Relaxed structures from a DFT study of C on Ge's site at the 30° Shockley partial in Ge (Fd-3m)

They can include metastable forms and reference structures, such as a clean host or a free molecule. Learned potentials proposed many of the starting structures, and made any amorphous part.

The defect in the dipole's cell (CGe575), relaxed in r2SCAN:
576
Lattice="21.4749 -19.7064 0.976 20.3655 19.7064 -0.8394 0 0 16.0607" pbc="T T T"
Ge 12.513 9.425 -0.337
Ge 28.792 10.202 -0.255
Ge 17.227 6.146 -0.162
Ge 26.495 6.965 -0.197
Ge 26.476 9.409 -0.199
Ge 14.852 10.242 -0.214
Ge 14.877 12.715 -0.188
Ge 17.285 3.687 -0.093
Ge 24.293 3.687 -0.06
Ge 24.195 6.138 -0.135
Ge 19.549 6.959 -0.134
Ge 19.527 9.418 -0.149
Ge 21.847 10.233 -0.145
Ge 21.853 12.692 -0.114
Ge 17.218 13.522 -0.124
Ge 24.17 13.51 -0.142
Ge 24.204 15.967 -0.074
Ge 21.978 2.863 -0.041
Ge 17.275 15.984 -0.043
Ge 19.617 16.81 -0.02
Ge 19.756 -0.413 0.088
Ge 15.202 0.402 0.073
Ge 22.057 0.407 0.066
Ge 12.936 -0.434 0.154
Ge 12.971 -2.907 0.288
Ge 26.892 -2.859 0.264
Ge 29.328 -6.944 0.425
Ge 10.75 -6.314 0.463
Ge 31.662 -6.085 0.526
Ge 10.742 -3.905 0.461
Ge 31.662 -3.586 0.463
Ge 8.422 -7.061 0.599
Ge 6.143 -2.905 0.703
Ge 34.02 -2.795 0.886
Ge 6.202 -0.417 0.878
Ge 3.946 0.424 0.977
Ge 41.288 -0.424 1.112
Ge 39.004 0.422 1.175
Ge 4.227 2.884 1.203
Ge 6.599 3.685 1.281
Ge 34.239 -0.329 1.351
Ge 6.647 6.153 1.368
Ge 34.584 6.209 1.549
Ge 34.459 3.782 1.561
Ge 8.996 6.941 1.579
Ge 11.346 10.274 1.64
Ge 13.713 6.137 1.747
Ge 29.991 6.913 1.724
Ge 29.969 9.376 1.733
Ge 9.6 -0.659 1.795
Ge 11.435 2.808 1.753
Ge 13.756 3.67 1.831
Ge 27.669 6.162 1.794
Ge 16.041 6.961 1.828
Ge 16.028 9.427 1.807
Ge 25.317 10.223 1.819
Ge 25.315 12.672 1.845
Ge 18.467 2.862 1.939
Ge 20.783 3.681 1.943
Ge 27.801 3.722 1.882
Ge 20.717 6.137 1.883
Ge 23.031 6.955 1.872
Ge 23.004 9.409 1.859
Ge 18.358 10.24 1.855
Ge 18.373 12.702 1.887
Ge 20.701 13.518 1.903
Ge 30.09 -0.385 2.013
Ge 25.573 0.419 2.02
Ge 25.49 2.872 1.958
Ge 32.086 3.117 1.994
Ge 20.75 15.977 1.979
Ge 23.074 16.805 1.958
Ge 16.29 -0.422 2.135
Ge 23.269 -0.409 2.063
Ge 11.749 0.38 2.134
Ge 18.59 0.408 2.092
Ge 18.755 -16.811 2.193
Ge 21.08 -15.983 2.171
Ge 21.137 -13.524 2.247
Ge 21.076 -3.685 2.21
Ge 16.422 -2.88 2.226
Ge 23.391 -2.863 2.214
Ge 16.525 -12.686 2.307
Ge 23.464 -12.707 2.263
Ge 16.522 -10.239 2.334
Ge 23.482 -10.244 2.296
Ge 18.835 -9.418 2.294
Ge 25.811 -9.428 2.344
Ge 18.815 -6.964 2.28
Ge 25.801 -6.963 2.322
Ge 14.172 -6.175 2.348
Ge 21.129 -6.142 2.269
Ge 14.13 -3.719 2.293
Ge 28.089 -3.671 2.317
Ge 28.128 -6.139 2.404
Ge 9.583 -3.017 2.434
Ge 30.405 -2.811 2.395
Ge 32.206 0.692 2.379
Ge 30.492 -10.277 2.51
Ge 11.896 -9.476 2.46
Ge 11.882 -7.035 2.483
Ge 32.841 -6.943 2.571
Ge 7.26 -6.232 2.613
Ge 7.279 -3.79 2.656
Ge 35.186 -6.144 2.782
Ge 7.577 0.369 2.802
Ge 35.225 -3.67 2.871
Ge 37.6 -2.887 2.948
Ge 2.827 -0.428 2.978
Ge 0.542 0.417 3.04
Ge 37.882 -0.429 3.174
Ge 35.631 0.427 3.273
Ge 7.798 2.82 3.271
Ge 35.693 2.908 3.45
Ge 10.175 6.08 3.624
Ge 33.374 6.921 3.569
Ge 10.171 3.582 3.686
C 31.105 3.857 3.701
Ge 31.098 5.906 3.689
Ge 12.511 6.94 3.725
Ge 12.514 9.426 3.678
Ge 28.795 10.217 3.733
Ge 29.185 3.04 3.832
Ge 26.514 6.961 3.821
Ge 26.481 9.411 3.814
Ge 14.85 10.249 3.8
Ge 14.869 12.724 3.827
Ge 14.953 2.853 3.884
Ge 17.277 3.68 3.923
Ge 24.272 3.685 3.931
Ge 17.219 6.141 3.853
Ge 24.207 6.14 3.875
Ge 19.543 6.957 3.881
Ge 19.525 9.417 3.864
Ge 21.846 10.235 3.869
Ge 21.859 12.694 3.898
Ge 17.211 13.524 3.898
Ge 24.179 13.511 3.87
Ge 24.225 15.97 3.935
Ge 28.981 0.519 3.995
Ge 21.965 2.861 3.959
Ge 17.261 15.986 3.982
Ge 19.601 16.81 4.002
Ge 19.798 -0.416 4.088
Ge 26.699 -0.345 4.077
Ge 15.076 0.4 4.122
Ge 22.099 0.407 4.064
Ge 22.21 -16.816 4.172
Ge 17.632 -15.969 4.223
Ge 24.553 -15.989 4.195
Ge 17.591 -3.707 4.232
Ge 24.588 -3.663 4.245
Ge 19.896 -2.874 4.204
Ge 12.768 -0.459 4.232
Ge 17.675 -13.514 4.293
Ge 24.617 -13.526 4.275
Ge 19.99 -12.694 4.265
Ge 26.958 -12.715 4.341
Ge 19.999 -10.235 4.296
Ge 22.32 -9.415 4.299
Ge 15.331 -7.003 4.342
Ge 22.305 -6.953 4.285
Ge 17.64 -6.166 4.288
Ge 24.63 -6.13 4.313
Ge 12.972 -2.908 4.309
Ge 26.91 -2.814 4.284
Ge 13.028 -10.332 4.433
Ge 26.986 -10.244 4.366
Ge 15.338 -9.465 4.351
Ge 29.335 -6.944 4.438
Ge 29.325 -9.429 4.488
Ge 10.702 -6.181 4.485
Ge 31.672 -6.086 4.537
Ge 10.685 -3.717 4.492
Ge 31.683 -3.59 4.472
Ge 8.413 -7.039 4.601
Ge 6.186 -2.934 4.708
Ge 6.399 -0.465 4.824
Ge 34.06 -2.817 4.877
Ge 4.096 0.404 4.941
Ge 32.284 0.692 4.911
Ge 41.22 -0.424 5.172
Ge 38.933 0.42 5.245
Ge 4.249 2.874 5.207
Ge 34.426 -0.371 5.254
Ge 32.13 3.118 5.329
Ge 6.613 3.676 5.277
Ge 34.5 3.794 5.428
Ge 6.656 6.148 5.373
Ge 34.598 6.22 5.545
Ge 9.001 6.939 5.59
Ge 29.984 6.914 5.685
Ge 29.966 9.376 5.698
Ge 11.345 10.274 5.656
Ge 11.404 2.79 5.783
Ge 27.8 3.714 5.818
Ge 13.701 6.125 5.766
Ge 27.666 6.156 5.832
Ge 16.033 6.954 5.843
Ge 16.025 9.421 5.818
Ge 25.315 10.219 5.832
Ge 30.277 -0.348 5.934
Ge 18.472 2.864 5.949
Ge 25.483 2.874 5.915
Ge 13.739 3.652 5.852
Ge 20.719 6.139 5.893
Ge 23.032 6.954 5.88
Ge 23.003 9.408 5.871
Ge 18.358 10.234 5.868
Ge 18.377 12.696 5.898
Ge 25.309 12.668 5.865
Ge 20.705 13.517 5.914
Ge 20.785 3.682 5.952
Ge 20.758 15.976 5.986
Ge 23.085 16.806 5.963
Ge 16.328 -0.424 6.098
Ge 23.239 -0.41 6.104
Ge 18.618 0.409 6.072
Ge 25.532 0.422 6.077
Ge 18.738 -16.812 6.218
Ge 21.068 -15.982 6.197
Ge 21.073 -3.686 6.225
Ge 16.427 -2.881 6.231
Ge 23.386 -2.864 6.229
Ge 21.131 -13.523 6.267
Ge 16.535 -12.678 6.315
Ge 23.459 -12.7 6.282
Ge 16.526 -10.233 6.346
Ge 23.482 -10.237 6.311
Ge 18.837 -9.415 6.308
Ge 18.814 -6.962 6.298
Ge 25.811 -6.952 6.336
Ge 21.127 -6.142 6.285
Ge 14.136 -3.722 6.311
Ge 28.112 -3.648 6.328
Ge 11.575 0.353 6.256
Ge 11.896 -9.482 6.439
Ge 25.814 -9.421 6.36
Ge 11.886 -7.043 6.439
Ge 14.177 -6.178 6.353
Ge 28.142 -6.124 6.413
Ge 30.443 -2.788 6.4
Ge 30.493 -10.28 6.524
Ge 32.836 -6.944 6.59
Ge 7.252 -6.237 6.631
Ge 9.55 -3.006 6.582
Ge 7.256 -3.798 6.704
Ge 35.178 -6.145 6.804
Ge 35.215 -3.671 6.899
Ge 2.894 -0.426 6.935
Ge 7.39 0.407 6.927
Ge 37.579 -2.879 6.975
Ge 0.607 0.417 7.009
Ge 37.731 -0.409 7.238
Ge 9.529 -0.653 7.257
Ge 7.761 2.842 7.306
Ge 35.427 0.456 7.361
Ge 35.574 2.922 7.443
Ge 31.149 3.715 7.604
Ge 10.166 6.084 7.643
Ge 33.429 7.009 7.577
Ge 10.153 3.588 7.708
Ge 31.134 6.164 7.699
Ge 12.505 6.939 7.742
Ge 12.513 9.424 7.693
Ge 28.791 10.203 7.722
Ge 26.496 6.961 7.84
Ge 26.478 9.406 7.828
Ge 14.852 10.241 7.813
Ge 14.877 12.714 7.837
Ge 14.969 2.852 7.895
Ge 28.873 2.908 7.869
Ge 17.285 3.688 7.935
Ge 24.289 3.687 7.925
Ge 17.226 6.147 7.867
Ge 24.194 6.139 7.89
Ge 19.549 6.96 7.894
Ge 19.526 9.419 7.881
Ge 21.847 10.234 7.884
Ge 21.852 12.693 7.915
Ge 17.218 13.52 7.906
Ge 24.169 13.51 7.886
Ge 29.078 0.459 7.952
Ge 21.974 2.864 7.963
Ge 17.276 15.982 7.985
Ge 24.203 15.967 7.955
Ge 19.616 16.81 8.01
Ge 19.754 -0.413 8.114
Ge 26.773 -0.404 8.059
Ge 15.201 0.403 8.102
Ge 22.055 0.409 8.089
Ge 22.224 -16.817 8.18
Ge 17.556 -15.981 8.225
Ge 24.565 -15.991 8.2
Ge 17.59 -3.692 8.249
Ge 19.894 -2.868 8.22
Ge 12.936 -0.434 8.183
Ge 17.653 -13.524 8.311
Ge 24.623 -13.529 8.283
Ge 19.974 -12.705 8.282
Ge 19.99 -10.245 8.311
Ge 22.312 -9.424 8.315
Ge 22.299 -6.964 8.299
Ge 17.642 -6.148 8.304
Ge 24.623 -6.146 8.326
Ge 24.572 -3.685 8.256
Ge 12.971 -2.907 8.315
Ge 26.894 -2.857 8.296
Ge 26.964 -12.724 8.35
Ge 13.052 -10.252 8.447
Ge 26.986 -10.25 8.378
Ge 15.361 -9.429 8.366
Ge 15.336 -6.979 8.359
Ge 29.323 -9.432 8.501
Ge 29.328 -6.945 8.454
Ge 10.751 -6.314 8.486
Ge 10.743 -3.906 8.487
Ge 31.669 -3.59 8.496
Ge 8.422 -7.061 8.599
Ge 31.663 -6.088 8.557
Ge 6.142 -2.904 8.732
Ge 34.038 -2.831 8.913
Ge 6.201 -0.417 8.909
Ge 3.944 0.424 9.007
Ge 41.285 -0.423 9.141
Ge 38.998 0.419 9.202
Ge 4.223 2.883 9.235
Ge 6.596 3.684 9.314
Ge 34.254 -0.385 9.382
Ge 6.645 6.152 9.399
Ge 34.548 3.772 9.527
Ge 34.579 6.209 9.569
Ge 8.995 6.939 9.61
Ge 32.247 2.999 9.702
Ge 29.96 7.006 9.706
Ge 29.947 9.441 9.725
Ge 11.345 10.27 9.671
Ge 9.6 -0.66 9.824
Ge 11.437 2.807 9.784
Ge 13.713 6.137 9.777
Ge 27.667 6.156 9.835
Ge 16.028 9.428 9.838
Ge 25.319 10.224 9.845
Ge 13.76 3.67 9.863
Ge 27.714 3.704 9.886
Ge 20.717 6.138 9.911
Ge 16.042 6.962 9.858
Ge 23.03 6.954 9.899
Ge 23.006 9.408 9.886
Ge 18.359 10.239 9.886
Ge 18.373 12.702 9.918
Ge 25.317 12.673 9.872
Ge 20.701 13.518 9.934
Ge 30.09 -0.392 10.048
Ge 25.556 0.412 10.045
Ge 18.473 2.865 9.963
Ge 25.425 2.868 9.953
Ge 20.791 3.682 9.963
Ge 20.749 15.977 10.01
Ge 23.074 16.805 9.988
Ge 23.257 -0.416 10.088
Ge 18.593 0.41 10.12
Ge 18.722 -16.813 10.208
Ge 21.056 -15.986 10.194
Ge 21.071 -3.689 10.238
Ge 23.383 -2.87 10.242
Ge 16.292 -0.419 10.163
Ge 11.75 0.379 10.163
Ge 21.13 -13.528 10.277
Ge 16.52 -12.686 10.337
Ge 23.459 -12.711 10.294
Ge 23.477 -10.248 10.325
Ge 18.836 -9.418 10.322
Ge 18.814 -6.964 10.309
Ge 21.127 -6.145 10.297
Ge 14.132 -3.712 10.321
Ge 28.085 -3.68 10.348
Ge 16.425 -2.875 10.254
Ge 16.524 -10.236 10.363
Ge 25.807 -9.434 10.373
Ge 25.797 -6.969 10.352
Ge 14.175 -6.166 10.376
Ge 28.126 -6.146 10.433
Ge 30.404 -2.819 10.427
Ge 32.237 0.652 10.386
Ge 30.491 -10.28 10.54
Ge 11.898 -9.464 10.486
Ge 11.885 -7.025 10.509
Ge 9.585 -3.019 10.462
Ge 32.841 -6.949 10.601
Ge 7.265 -6.241 10.631
Ge 7.282 -3.797 10.679
Ge 35.19 -6.162 10.814
Ge 7.577 0.367 10.833
Ge 35.235 -3.695 10.902
Ge 37.604 -2.894 10.98
Ge 2.824 -0.428 11.008
Ge 0.538 0.416 11.07
Ge 37.886 -0.436 11.206
Ge 35.63 0.399 11.305
Ge 7.798 2.817 11.302
Ge 35.68 2.883 11.483
Ge 33.428 7.011 11.599
Ge 10.172 3.581 11.716
Ge 31.099 3.873 11.725
Ge 10.175 6.079 11.654
Ge 31.095 6.28 11.721
Ge 12.514 9.424 11.71
Ge 12.511 6.938 11.756
Ge 26.506 6.969 11.85
Ge 26.48 9.418 11.844
Ge 14.85 10.246 11.835
Ge 28.792 10.231 11.764
Ge 14.961 2.854 11.915
Ge 28.869 2.888 11.889
Ge 17.221 6.142 11.884
Ge 24.201 6.14 11.905
Ge 19.545 6.956 11.912
Ge 19.528 9.416 11.895
Ge 21.85 10.233 11.899
Ge 14.87 12.72 11.865
Ge 21.862 12.693 11.928
Ge 17.212 13.522 11.931
Ge 24.182 13.511 11.899
Ge 28.903 0.418 12.026
Ge 21.958 2.863 11.989
Ge 17.288 3.681 11.954
Ge 24.258 3.685 11.96
Ge 17.262 15.984 12.016
Ge 24.226 15.969 11.964
Ge 19.601 16.809 12.034
Ge 19.799 -0.412 12.118
Ge 26.639 -0.415 12.107
Ge 22.097 0.409 12.094
Ge 22.189 -16.817 12.201
Ge 24.539 -15.991 12.225
Ge 19.9 -2.868 12.234
Ge 15.08 0.401 12.152
Ge 17.616 -15.98 12.257
Ge 17.663 -13.523 12.325
Ge 24.613 -13.529 12.305
Ge 19.98 -12.703 12.296
Ge 19.991 -10.244 12.327
Ge 22.311 -9.428 12.33
Ge 22.292 -6.969 12.315
Ge 24.614 -6.155 12.343
Ge 17.653 -6.149 12.318
Ge 17.597 -3.694 12.262
Ge 24.56 -3.697 12.274
Ge 12.974 -2.905 12.339
Ge 26.874 -2.863 12.314
Ge 12.771 -0.457 12.262
Ge 26.955 -12.718 12.371
Ge 26.982 -10.247 12.396
Ge 15.367 -9.422 12.381
Ge 15.347 -6.972 12.372
Ge 13.069 -10.265 12.462
Ge 29.322 -9.433 12.518
Ge 29.332 -6.949 12.468
Ge 10.703 -6.178 12.515
Ge 10.686 -3.715 12.522
Ge 31.683 -3.599 12.503
Ge 8.411 -7.03 12.631
Ge 31.67 -6.094 12.568
Ge 6.191 -2.945 12.739
Ge 34.07 -2.854 12.908
Ge 6.4 -0.473 12.854
Ge 4.097 0.4 12.971
Ge 32.307 0.648 12.959
Ge 41.219 -0.424 13.205
Ge 4.246 2.872 13.233
Ge 34.439 -0.421 13.286
Ge 38.931 0.417 13.279
Ge 6.61 3.675 13.305
Ge 6.655 6.147 13.402
Ge 34.572 3.78 13.517
Ge 34.587 6.216 13.583
Ge 9.001 6.938 13.62
Ge 32.283 2.992 13.677
Ge 11.344 10.273 13.687
Ge 11.406 2.79 13.814
Ge 13.702 6.124 13.797
Ge 29.955 7.01 13.764
Ge 29.947 9.444 13.768
Ge 13.742 3.651 13.882
Ge 27.707 3.706 13.889
Ge 20.72 6.138 13.927
Ge 27.661 6.158 13.853
Ge 16.035 6.952 13.875
Ge 23.032 6.952 13.914
Ge 16.027 9.42 13.852
Ge 23.006 9.407 13.904
Ge 18.359 10.233 13.9
Ge 25.317 10.223 13.865
Ge 18.379 12.695 13.93
Ge 25.31 12.67 13.897
Ge 20.707 13.516 13.945
Ge 30.264 -0.364 13.953
Ge 18.48 2.865 13.986
Ge 25.42 2.868 13.979
Ge 20.796 3.682 13.994
Ge 20.759 15.976 14.017
Ge 23.086 16.805 13.994
Ge 16.331 -0.42 14.131
Ge 23.228 -0.417 14.138
Ge 18.622 0.41 14.105
Ge 25.517 0.413 14.111
Ge 21.052 -15.985 14.233
Ge 18.717 -16.815 14.262
Ge 21.126 -13.526 14.298
Ge 16.526 -12.682 14.347
Ge 23.454 -12.705 14.313
Ge 23.478 -10.242 14.342
Ge 18.837 -9.417 14.34
Ge 18.812 -6.963 14.33
Ge 21.124 -6.146 14.317
Ge 14.138 -3.715 14.344
Ge 21.067 -3.69 14.257
Ge 16.43 -2.877 14.263
Ge 23.378 -2.872 14.26
Ge 11.576 0.353 14.287
Ge 16.526 -10.233 14.378
Ge 25.81 -9.427 14.391
Ge 25.804 -6.96 14.367
Ge 14.181 -6.169 14.385
Ge 28.137 -6.134 14.444
Ge 28.101 -3.662 14.357
Ge 30.432 -2.799 14.426
Ge 11.899 -9.468 14.475
Ge 11.889 -7.032 14.474
Ge 30.492 -10.28 14.555
Ge 32.835 -6.945 14.622
Ge 9.551 -3.008 14.614
Ge 7.257 -6.248 14.674
Ge 7.26 -3.806 14.741
Ge 35.177 -6.146 14.844
Ge 35.212 -3.671 14.945
Ge 37.577 -2.879 15.008
Ge 2.895 -0.427 14.965
Ge 0.609 0.417 15.039
Ge 7.391 0.405 14.956
Ge 9.53 -0.654 15.288
Ge 37.732 -0.409 15.274
Ge 7.761 2.841 15.334
Ge 35.429 0.46 15.386
Ge 35.582 2.926 15.545
Ge 33.43 7.009 15.618
Ge 10.153 3.589 15.737
Ge 10.166 6.084 15.673
Ge 31.133 6.167 15.727
Ge 31.15 3.718 15.815
Ge 12.505 6.94 15.772
Ge 14.969 2.852 15.927
Ge 28.869 2.903 15.892
Ge 29.074 0.454 15.976
Ge 26.77 -0.407 16.086
Ge 22.226 -16.817 16.209
Ge 24.567 -15.992 16.228
Ge 17.565 -15.98 16.3
Ge 17.654 -13.523 16.344
Ge 24.624 -13.529 16.312
Ge 19.974 -12.704 16.314
Ge 19.99 -10.244 16.344
Ge 22.312 -9.424 16.347
Ge 22.299 -6.964 16.33
Ge 17.642 -6.148 16.336
Ge 17.59 -3.692 16.281
Ge 24.57 -3.686 16.287
Ge 19.894 -2.869 16.253
Ge 26.965 -12.723 16.381
Ge 26.987 -10.25 16.409
Ge 15.361 -9.43 16.397
Ge 15.336 -6.979 16.391
Ge 24.622 -6.147 16.357
Ge 13.052 -10.252 16.479
Ge 29.324 -9.43 16.532
